Relaxed structures from a DFT study of interstitial H near the interface of amorphous ZrO2 on amorphous Al2O3

They can include metastable forms and reference structures, such as a clean host or a free molecule. Learned potentials proposed many of the starting structures, and made any amorphous part.

A periodic cell (Al52HO158Zr40, net moment 1 μB), relaxed in r2SCAN:
251
Lattice="11 0 0 0 11 0 0 0 23.5601" pbc="T T T"
Al 7.74 5.643 0.037
O 0.71 4.495 0.091
Al 3.304 7.117 0.093
Zr 0.032 6.545 0.163
Zr 4.615 2.232 0.429
Zr 1.113 9.447 0.374
O 9.611 3.079 0.453
O 3.743 5.393 0.546
O 7.087 7.202 0.543
O 2.312 0.127 0.563
Zr 8.133 1.797 0.864
O 10.096 8.284 1.042
Zr 8.027 8.876 1.074
Zr 4.479 9.967 1.054
O 1.677 7.543 1.28
O 4.383 7.757 1.433
O 8.585 10.926 1.431
O 0.853 1.916 1.636
O 7.414 4.91 1.642
O 6.311 9.792 1.767
Zr 5.387 5.757 1.908
O 4.331 1.047 1.992
O 4.963 3.637 2.001
Zr 10.979 3.787 2.094
O 10.29 5.879 2.115
O 0.76 9.79 2.386
O 6.954 1.598 2.628
O 3.328 9.848 2.724
Zr 2.066 0.573 2.752
O 1.608 4.269 3.044
Zr 10.635 8.014 3.046
O 8.499 8.912 3.123
Zr 2.975 7.907 3.254
O 9.451 3.422 3.372
O 3.926 6.123 3.386
O 6.621 6.691 3.401
Zr 8.325 5.272 3.522
Zr 7.434 10.765 3.455
Zr 5.165 2.378 3.596
O 1.258 7.029 3.926
O 3.302 1.528 4.133
O 9.067 0.718 4.208
O 6.802 3.883 4.204
O 9.403 6.949 4.428
O 0.96 0.74 4.451
O 6.041 9.569 4.473
Zr 2.601 4.982 4.562
O 4.316 3.879 4.709
Zr 7.436 7.92 4.86
Zr 8.342 2.556 4.976
O 10.916 8.955 4.959
O 6.443 1.44 5.199
O 3.427 8.377 5.193
Zr 10.398 10.825 5.501
O 1.743 3.385 5.629
O 8.47 9.644 5.649
O 7.511 5.946 5.692
Zr 5.785 4.735 5.942
Zr 2.324 1.418 5.953
Zr 10.89 7.147 6.061
O 1.57 5.904 6.168
Zr 4.773 9.457 6.15
O 10.045 1.995 6.288
O 10.168 5.168 6.297
O 4.124 0.425 6.391
O 4.142 5.907 6.455
O 7.638 3.444 6.727
O 6.492 8.307 6.669
O 1.299 10.865 6.762
O 4.825 3.265 7.181
Zr 0.711 4.114 7.201
Zr 5.814 1.458 7.353
Zr 8.454 5.212 7.529
O 1.093 8.095 7.454
O 7.811 0.787 7.638
Zr 2.873 6.905 7.634
Zr 7.826 9.678 7.572
O 9.938 10.45 7.581
O 9.368 7.322 7.674
O 1.607 2.326 7.931
O 6.401 5.346 7.955
O 3.77 8.739 7.997
O 5.844 10.379 7.956
Zr 9.56 1.606 8.233
O 9.986 3.739 8.437
Zr 0.769 9.885 8.428
O 1.502 5.473 8.553
Zr 5.08 4.265 8.98
O 4.138 1.099 9.079
O 6.254 2.489 9.144
O 4.041 6.095 9.398
O 0.02 0.748 9.527
O 8.402 9.274 9.511
Zr 4.34 10.078 9.517
O 8.57 5.586 9.589
Zr 2.217 1.787 9.814
O 3.206 3.671 9.774
O 2.233 10.497 9.754
Zr 9.505 7.444 9.869
O 8.945 2.158 10.13
O 0.075 8.74 10.061
O 5.801 8.443 10.261
O 2.274 7.42 10.363
Zr 2.087 5.305 10.472
O 0.823 3.654 10.64
Zr 9.595 4.037 10.612
O 5.822 10.916 10.797
Zr 5.509 1.874 10.91
O 5.588 4.053 11
Zr 4.324 7.314 11.049
O 10.695 6.05 11.068
Zr 7.314 9.604 11.212
H 6.839 6.477 11.27
O 3.635 9.186 11.435
Zr 10.181 0.843 11.454
O 3.634 1.678 11.49
O 8.451 7.785 11.583
Zr 1.533 8.982 11.605
O 1.253 1.402 11.795
O 8.205 0.362 11.95
O 6.35 6.37 12.11
O 8.288 4.407 12.177
O 3.287 5.907 12.208
O 10.166 2.713 12.283
O 10.905 10.088 12.332
Al 0.872 3.153 12.384
Al 6.55 4.391 12.379
O 6.41 2.33 12.835
Al 10.822 6.276 12.845
Al 2.713 1.22 12.938
O 1.16 7.467 13.031
O 0.718 4.783 13.188
Al 7.649 7.308 13.175
O 7.014 9.046 13.18
O 2.099 10.464 13.417
Al 8.129 1.406 13.476
O 2.202 2.886 13.567
O 9.176 6.304 13.688
O 4.242 0.661 13.806
Al 2.79 6.59 13.812
O 9.803 0.754 13.88
O 6.671 4.662 14.111
O 3.598 8.2 14.101
Al 0.3 10.682 14.08
Al 8.465 4.586 14.19
Al 5.592 1.631 14.31
Al 3.596 10.025 14.419
O 8.639 2.84 14.472
O 6.979 0.539 14.589
O 4.423 5.901 14.643
Al 1.533 4.078 14.847
Al 6.867 9.774 14.799
O 6.817 7.272 14.898
O 0.848 1.191 15.097
Al 10.217 2.124 15.105
O 1.979 5.82 15.246
Al 4.95 7.571 15.18
Al 5.425 4.664 15.337
O 5.216 9.505 15.404
O 10.807 9.644 15.418
O 5.208 2.866 15.531
O 10.821 3.85 15.468
O 8.207 9.222 15.811
O 3.063 10.774 15.946
O 8.45 5.22 15.985
Al 8.199 7.354 16.117
Al 2.188 1.318 16.235
O 2.378 3.179 16.178
O 9.971 7.104 16.4
O 9.631 1.23 16.516
Al 10.239 5.196 16.621
Al 9.326 10.429 16.558
Al 0.061 8.465 16.709
O 4.344 7.395 16.837
Al 2.254 6.243 16.994
O 5.866 4.91 17.074
Al 4.351 10.308 17.176
Al 5.494 2.421 17.301
O 1.635 7.917 17.339
O 5.28 0.753 17.386
O 7.239 2.848 17.514
Al 7.654 4.646 17.508
O 0.711 5.505 17.537
O 7.355 7.189 17.685
Al 8.497 1.659 17.764
O 10.34 9.7 17.834
O 8.013 10.979 17.807
O 2.484 1.528 17.938
Al 2.539 3.373 17.97
Al 5.611 7.64 18.016
O 9.576 4.353 18.102
O 3.197 5.175 18.058
O 5.555 9.368 18.203
O 2.985 10.061 18.389
O 4.407 3.164 18.574
Al 4.905 4.98 18.647
Al 2.143 8.649 18.883
Al 6.915 10.225 18.92
O 1.155 3.538 19.129
Al 0.143 5.046 19.224
O 7.61 5.114 19.241
O 9.108 2.055 19.335
O 5.303 6.586 19.363
Al 10.685 10.37 19.447
Al 2.684 0.49 19.452
Al 8.016 6.951 19.458
O 9.752 6.833 19.643
O 0.856 0.621 19.738
O 7.694 8.841 19.709
Al 8.8 3.836 19.782
O 0.684 8.975 19.837
O 1.138 6.232 20.161
O 3.056 7.913 20.167
O 6.691 0.425 20.275
Al 0.993 2.295 20.38
O 2.747 1.994 20.46
O 5.342 4.427 20.453
Al 3.975 3.206 20.59
Al 0.015 7.538 20.602
O 9.443 10.79 20.597
Al 8.25 1.278 20.744
O 10.244 4.253 20.726
O 3.74 10.623 20.76
Al 2.701 6.306 21.012
O 7.835 3.045 21.075
Al 5.721 6.067 21.196
O 7.263 6.945 21.161
O 2.977 4.52 21.337
Al 7.248 8.676 21.412
Al 3.963 8.865 21.394
Al 5.267 0.274 21.452
O 5.062 2.213 21.6
O 5.664 9.355 21.684
Al 6.375 3.447 21.875
O 4.328 6.944 21.942
O 0.424 2.391 22.069
O 0.06 8.059 22.299
Al 9.492 10.623 22.355
O 8.42 0.997 22.517
Al 10.329 3.846 22.521
O 6.384 5.057 22.61
O 8.385 9.271 22.612
O 1.954 6.351 22.66
O 9.394 5.494 22.959
O 3.114 8.909 23.046
Al 2.486 4.537 23.111
O 0.043 10.948 23.076
O 5.085 0.331 23.227
O 2.741 2.757 23.413
Al 1.249 1.51 23.469
O 6.568 2.679 23.528

A periodic cell (Al52HO158Zr40, charge -1), relaxed in r2SCAN:
251
Lattice="11 0 0 0 11 0 0 0 23.5601" pbc="T T T"
O 0.707 4.5 0.126
Al 3.284 7.124 0.08
Zr 0.024 6.547 0.164
Zr 4.622 2.25 0.435
Zr 1.107 9.459 0.377
O 9.609 3.089 0.504
O 3.728 5.397 0.539
O 7.091 7.234 0.518
O 2.308 0.14 0.562
Zr 8.122 1.792 0.814
Zr 4.466 9.977 1.033
O 10.086 8.267 1.055
Zr 8.039 8.899 1.084
O 1.664 7.545 1.258
O 4.38 7.757 1.41
O 8.589 10.933 1.397
O 7.447 4.954 1.602
O 0.844 1.926 1.658
O 6.299 9.802 1.751
Zr 5.364 5.772 1.881
O 4.339 1.056 1.991
O 4.999 3.658 2.003
O 10.239 5.841 2.104
Zr 10.998 3.794 2.16
O 0.749 9.804 2.373
O 6.947 1.62 2.551
O 3.32 9.851 2.697
Zr 2.067 0.578 2.775
O 1.627 4.296 3.054
Zr 10.659 8.026 3.061
O 8.492 8.953 3.136
Zr 2.995 7.902 3.251
Zr 8.281 5.319 3.434
O 3.955 6.112 3.37
O 6.657 6.68 3.366
Zr 7.376 10.793 3.429
Zr 5.182 2.369 3.604
O 9.488 3.551 3.559
O 1.282 7.02 3.885
O 3.305 1.558 4.122
O 6.948 3.901 4.234
O 9.035 0.646 4.253
O 9.405 6.933 4.375
O 0.976 0.71 4.472
O 6.08 9.58 4.476
Zr 2.66 4.968 4.606
O 4.404 3.889 4.704
Zr 7.469 7.952 4.9
O 10.944 8.935 4.937
Zr 8.371 2.465 5.046
O 6.493 1.411 5.09
O 3.459 8.377 5.142
O 1.804 3.368 5.619
Zr 10.405 10.775 5.561
O 7.544 5.961 5.701
O 8.528 9.507 5.793
Zr 2.352 1.385 5.989
Zr 5.83 4.747 5.998
Zr 10.922 7.109 6.057
O 10.2 5.099 6.229
O 1.611 5.888 6.165
Zr 4.783 9.425 6.181
O 4.183 0.406 6.312
O 10.054 1.922 6.287
O 4.164 5.891 6.456
O 6.441 8.261 6.644
O 7.741 3.425 6.723
O 1.317 10.84 6.778
O 4.894 3.229 7.189
Zr 0.736 4.096 7.203
O 1.161 8.095 7.413
Zr 5.777 1.381 7.473
Zr 8.526 5.231 7.538
O 7.781 0.769 7.621
O 9.582 7.219 7.625
O 9.956 10.424 7.604
Zr 2.878 6.893 7.697
Zr 7.814 9.549 7.732
O 1.627 2.319 7.899
O 6.439 5.267 7.963
O 3.762 8.739 7.993
O 5.841 10.317 7.986
Zr 9.524 1.576 8.259
O 10.023 3.72 8.424
O 1.548 5.43 8.541
Zr 0.762 9.842 8.463
H 7.695 7.828 8.806
O 3.982 0.993 8.901
Zr 5.103 4.211 9.027
O 6.168 2.406 9.256
O 4.116 6.06 9.432
O 0.046 0.785 9.515
O 8.592 5.554 9.563
Zr 4.308 10.052 9.575
O 8.59 9.743 9.706
Zr 2.231 1.768 9.791
O 3.218 3.645 9.778
Zr 9.359 7.509 9.878
O 2.188 10.421 9.855
O 0.055 8.698 10.032
O 8.917 2.174 10.112
O 5.793 8.555 10.219
O 2.293 7.403 10.267
Zr 2.126 5.331 10.488
Zr 9.602 4.072 10.613
O 0.819 3.715 10.654
O 5.781 10.992 10.754
O 5.601 4.085 11.078
O 10.608 6.071 11.089
Zr 4.495 7.279 11.083
Zr 5.606 1.928 11.161
Zr 7.296 9.712 11.235
Zr 10.143 0.829 11.434
O 3.678 1.634 11.474
O 3.65 9.103 11.49
O 8.391 7.88 11.585
Zr 1.534 8.94 11.558
O 1.256 1.429 11.778
O 8.164 0.45 12.008
O 8.246 4.484 12.17
O 3.246 5.932 12.213
O 6.157 6.588 12.244
O 10.145 2.711 12.263
Al 6.526 4.858 12.3
O 10.909 10.1 12.309
Al 0.848 3.166 12.374
Al 10.757 6.29 12.849
Al 2.709 1.229 12.923
O 6.434 2.177 12.996
O 1.13 7.456 13.023
Al 7.541 7.394 13.134
O 0.642 4.782 13.222
O 6.997 9.147 13.224
O 2.089 10.478 13.412
O 2.198 2.912 13.549
Al 8.101 1.399 13.562
O 9.097 6.365 13.697
O 4.225 0.659 13.842
Al 2.744 6.61 13.809
O 9.792 0.751 13.909
Al 8.408 4.593 14.139
O 6.621 4.659 14.068
Al 0.296 10.688 14.058
O 3.542 8.205 14.173
Al 5.591 1.557 14.438
Al 3.556 10.026 14.435
O 8.652 2.866 14.491
O 4.374 5.888 14.684
O 7.009 0.515 14.768
Al 1.514 4.09 14.839
O 6.764 7.332 14.932
Al 6.853 9.742 14.877
O 0.85 1.206 15.087
Al 10.222 2.133 15.112
Al 4.908 7.556 15.2
Al 5.4 4.645 15.32
O 1.941 5.833 15.251
O 10.81 9.651 15.408
O 10.833 3.838 15.516
O 5.178 9.517 15.463
O 5.197 2.853 15.585
O 8.22 9.196 15.856
O 8.426 5.231 15.978
O 3.039 10.787 15.965
Al 8.197 7.322 16.091
Al 2.179 1.335 16.231
O 2.381 3.193 16.173
O 9.974 7.092 16.399
O 9.643 1.237 16.53
Al 9.329 10.434 16.546
Al 10.236 5.197 16.616
Al 0.052 8.464 16.691
O 4.313 7.382 16.869
Al 2.252 6.251 16.989
O 5.847 4.908 17.076
Al 4.345 10.302 17.168
Al 5.487 2.425 17.341
O 1.621 7.922 17.338
O 5.264 0.755 17.431
O 7.233 2.858 17.547
Al 7.635 4.668 17.509
O 0.708 5.508 17.548
O 7.353 7.169 17.685
Al 8.498 1.666 17.761
O 10.343 9.701 17.826
O 8.014 10.987 17.818
O 2.46 1.544 17.941
Al 2.512 3.387 17.964
Al 5.611 7.636 18.01
O 9.567 4.373 18.113
O 3.179 5.18 18.074
O 5.546 9.362 18.209
O 2.977 10.067 18.396
O 4.385 3.169 18.599
Al 4.888 4.99 18.642
Al 2.132 8.654 18.875
Al 6.905 10.227 18.912
O 1.142 3.542 19.14
Al 0.129 5.05 19.222
O 9.117 2.06 19.333
O 7.599 5.119 19.254
Al 2.668 0.5 19.446
O 5.3 6.592 19.369
Al 10.678 10.371 19.432
Al 8.004 6.954 19.459
O 0.84 0.626 19.745
O 9.735 6.841 19.658
O 7.673 8.839 19.712
Al 8.793 3.84 19.779
O 0.676 8.98 19.842
O 1.119 6.233 20.167
O 3.042 7.914 20.162
O 6.681 0.422 20.273
Al 0.973 2.3 20.389
O 2.725 1.992 20.475
O 5.325 4.437 20.456
Al 3.955 3.207 20.575
Al 0.004 7.545 20.604
O 9.432 10.783 20.581
Al 8.241 1.279 20.719
O 10.235 4.241 20.74
O 3.729 10.628 20.76
Al 2.686 6.304 21.004
O 7.809 3.044 21.054
Al 5.705 6.08 21.185
O 7.257 6.948 21.178
O 2.962 4.519 21.338
Al 5.254 0.286 21.445
Al 7.236 8.683 21.419
Al 3.95 8.873 21.384
O 5.046 2.218 21.584
O 5.649 9.358 21.695
Al 6.351 3.462 21.847
O 4.31 6.948 21.939
O 0.418 2.4 22.092
O 0.045 8.062 22.304
Al 9.492 10.624 22.337
O 8.428 1.008 22.485
Al 10.323 3.848 22.548
O 6.36 5.069 22.605
O 8.38 9.282 22.61
O 1.938 6.347 22.653
O 9.392 5.495 22.941
O 3.1 8.918 23.038
Al 2.471 4.538 23.111
O 0.035 10.952 23.073
O 5.088 0.351 23.222
O 2.739 2.765 23.431
Al 1.248 1.522 23.487
O 6.561 2.701 23.497
Al 7.732 5.687 23.538

A periodic cell (Al52HO158Zr40, net moment 1 μB), relaxed in r2SCAN:
251
Lattice="11 0 0 0 11 0 0 0 23.5601" pbc="T T T"
O 0.695 4.498 0.135
Al 3.28 7.122 0.071
Zr 0.015 6.548 0.16
Zr 4.614 2.247 0.421
Zr 1.107 9.454 0.375
O 9.597 3.084 0.514
O 3.723 5.395 0.543
O 7.073 7.232 0.523
O 2.303 0.141 0.564
Zr 8.116 1.779 0.82
Zr 4.48 9.97 1.03
O 10.089 8.276 1.052
Zr 8.029 8.896 1.067
O 1.661 7.54 1.265
O 4.375 7.758 1.403
O 8.589 10.925 1.428
O 7.435 4.966 1.595
O 0.841 1.928 1.66
O 6.306 9.801 1.761
Zr 5.35 5.779 1.87
O 4.334 1.062 1.987
O 4.997 3.658 2.001
O 10.214 5.852 2.114
Zr 10.998 3.792 2.157
O 0.764 9.793 2.391
O 6.955 1.602 2.593
O 3.332 9.857 2.694
Zr 2.085 0.585 2.755
O 1.618 4.308 3.062
Zr 10.646 8.037 3.06
O 8.499 8.925 3.118
Zr 2.969 7.915 3.23
Zr 8.29 5.332 3.398
O 3.939 6.129 3.363
O 6.65 6.695 3.378
Zr 7.435 10.771 3.447
Zr 5.18 2.375 3.589
O 9.492 3.587 3.573
O 1.255 7.041 3.902
O 3.296 1.584 4.111
O 9.072 0.734 4.213
O 6.95 3.922 4.223
O 9.391 6.949 4.399
O 0.977 0.739 4.458
O 6.065 9.563 4.465
Zr 2.66 4.989 4.599
O 4.408 3.903 4.699
Zr 7.461 7.936 4.883
Zr 8.36 2.504 5.039
O 10.913 8.953 4.968
O 3.436 8.402 5.127
O 6.48 1.449 5.16
Zr 10.421 10.824 5.525
O 1.817 3.392 5.64
O 8.484 9.659 5.64
O 7.519 5.985 5.716
Zr 2.332 1.405 5.97
Zr 5.822 4.761 5.986
Zr 10.898 7.139 6.077
Zr 4.771 9.46 6.129
O 1.593 5.911 6.155
O 4.147 0.425 6.287
O 10.048 1.987 6.286
O 10.174 5.156 6.276
O 4.158 5.929 6.421
O 7.686 3.47 6.725
O 6.511 8.321 6.688
O 1.292 10.856 6.77
O 4.867 3.294 7.208
Zr 0.717 4.117 7.197
Zr 5.77 1.456 7.415
O 1.111 8.091 7.451
O 7.804 0.842 7.63
Zr 8.492 5.249 7.552
Zr 7.827 9.743 7.564
O 9.927 10.468 7.59
Zr 2.879 6.887 7.672
O 9.408 7.299 7.661
O 1.552 2.318 7.913
O 3.764 8.743 7.942
O 5.835 10.392 7.902
O 6.419 5.356 7.989
Zr 9.575 1.634 8.27
O 9.998 3.748 8.443
O 1.475 5.469 8.529
Zr 0.746 9.865 8.464
O 4.01 1.05 8.875
Zr 5.109 4.256 9.058
O 6.204 2.438 9.217
H 6.093 7.841 9.273
O 4.051 6.079 9.421
O 0.015 0.746 9.533
O 8.353 9.247 9.478
Zr 4.293 10.093 9.477
O 8.588 5.592 9.587
O 3.222 3.65 9.74
Zr 2.255 1.798 9.78
O 2.204 10.465 9.779
Zr 9.504 7.443 9.926
O 5.783 8.395 10.004
O 8.938 2.17 10.142
O 0.071 8.721 10.056
O 2.287 7.424 10.38
Zr 2.139 5.334 10.459
Zr 9.604 4.06 10.642
O 0.831 3.711 10.653
O 5.879 10.905 10.651
Zr 5.659 1.872 11.091
O 5.594 4.034 11.09
O 10.647 6.068 11.121
Zr 4.322 7.273 11.242
Zr 7.363 9.665 11.236
O 3.74 1.608 11.446
O 3.796 9.265 11.361
Zr 10.243 0.847 11.478
O 8.454 7.862 11.604
Zr 1.65 8.977 11.607
O 1.322 1.444 11.761
O 8.255 0.331 11.952
O 8.244 4.462 12.157
O 6.165 6.569 12.234
O 10.192 2.72 12.283
Al 6.518 4.841 12.294
O 3.172 5.801 12.259
O 10.967 10.115 12.33
Al 0.898 3.192 12.385
Al 2.771 1.233 12.915
O 6.506 2.092 12.928
Al 10.778 6.29 12.9
Al 7.549 7.349 13.127
O 1.122 7.462 13.092
O 6.971 9.112 13.177
O 0.643 4.771 13.26
O 2.143 10.476 13.413
Al 8.141 1.352 13.54
O 2.232 2.899 13.559
O 9.096 6.327 13.7
O 4.276 0.646 13.821
Al 2.701 6.598 13.814
O 9.828 0.745 13.886
O 6.618 4.612 14.057
Al 8.406 4.563 14.149
O 3.602 8.184 14.079
Al 0.334 10.672 14.081
Al 5.647 1.538 14.404
Al 3.613 10.021 14.43
O 8.662 2.834 14.476
O 7.047 0.468 14.733
O 4.381 5.86 14.675
Al 1.529 4.077 14.86
O 6.778 7.322 14.913
Al 6.863 9.695 14.855
O 0.866 1.19 15.095
Al 10.235 2.119 15.117
Al 4.918 7.52 15.177
Al 5.396 4.611 15.314
O 1.95 5.821 15.275
O 5.189 9.492 15.443
O 10.822 9.637 15.415
O 10.845 3.812 15.536
O 5.227 2.81 15.568
O 8.233 9.17 15.836
O 8.427 5.205 15.974
O 3.072 10.786 15.953
Al 8.205 7.298 16.086
Al 2.198 1.325 16.234
O 2.406 3.182 16.181
O 9.98 7.069 16.392
O 9.641 1.213 16.52
Al 10.242 5.177 16.623
Al 9.326 10.412 16.55
Al 0.054 8.443 16.694
O 4.31 7.364 16.845
Al 2.258 6.24 17.008
O 5.843 4.881 17.069
Al 4.345 10.294 17.181
Al 5.495 2.404 17.34
O 1.624 7.91 17.344
O 5.285 0.731 17.463
O 7.24 2.841 17.542
Al 7.633 4.651 17.508
O 0.71 5.496 17.558
O 7.349 7.148 17.672
Al 8.503 1.647 17.759
O 10.338 9.677 17.828
O 8.015 10.967 17.813
O 2.466 1.531 17.945
Al 2.518 3.374 17.974
Al 5.605 7.615 17.994
O 9.565 4.362 18.118
O 3.182 5.168 18.094
O 5.537 9.338 18.2
O 2.97 10.06 18.393
O 4.391 3.151 18.599
Al 4.894 4.97 18.645
Al 2.127 8.647 18.878
Al 6.886 10.223 18.899
O 1.14 3.529 19.144
Al 0.127 5.035 19.227
O 9.113 2.047 19.335
O 7.59 5.104 19.253
O 5.303 6.579 19.362
Al 10.675 10.36 19.429
Al 2.664 0.49 19.45
Al 7.992 6.944 19.455
O 0.835 0.616 19.746
O 9.723 6.839 19.66
O 7.651 8.828 19.703
Al 8.788 3.828 19.78
O 0.675 8.973 19.847
O 1.109 6.224 20.174
O 3.041 7.903 20.16
O 6.677 0.41 20.277
Al 0.967 2.288 20.392
O 2.721 1.982 20.482
O 5.321 4.426 20.459
Al 3.95 3.199 20.579
Al 10.994 7.538 20.601
O 9.427 10.772 20.578
Al 8.237 1.267 20.722
O 10.227 4.234 20.744
O 3.729 10.618 20.759
Al 2.678 6.295 21.001
O 7.809 3.032 21.062
Al 5.697 6.072 21.181
O 7.251 6.939 21.185
O 2.957 4.512 21.343
Al 5.252 0.275 21.445
Al 7.227 8.678 21.409
Al 3.945 8.864 21.382
O 5.04 2.213 21.596
O 5.642 9.35 21.71
Al 6.349 3.455 21.849
O 4.303 6.942 21.94
O 0.408 2.395 22.096
O 0.041 8.059 22.304
Al 9.496 10.611 22.329
O 8.427 0.993 22.496
Al 10.311 3.842 22.549
O 6.345 5.061 22.608
O 8.376 9.274 22.604
O 1.93 6.341 22.655
O 9.384 5.494 22.946
O 3.089 8.915 23.036
Al 2.461 4.536 23.111
O 0.031 10.946 23.08
O 5.089 0.348 23.225
O 2.729 2.765 23.435
Al 1.24 1.52 23.485
O 6.561 2.695 23.508
Al 7.719 5.693 23.522
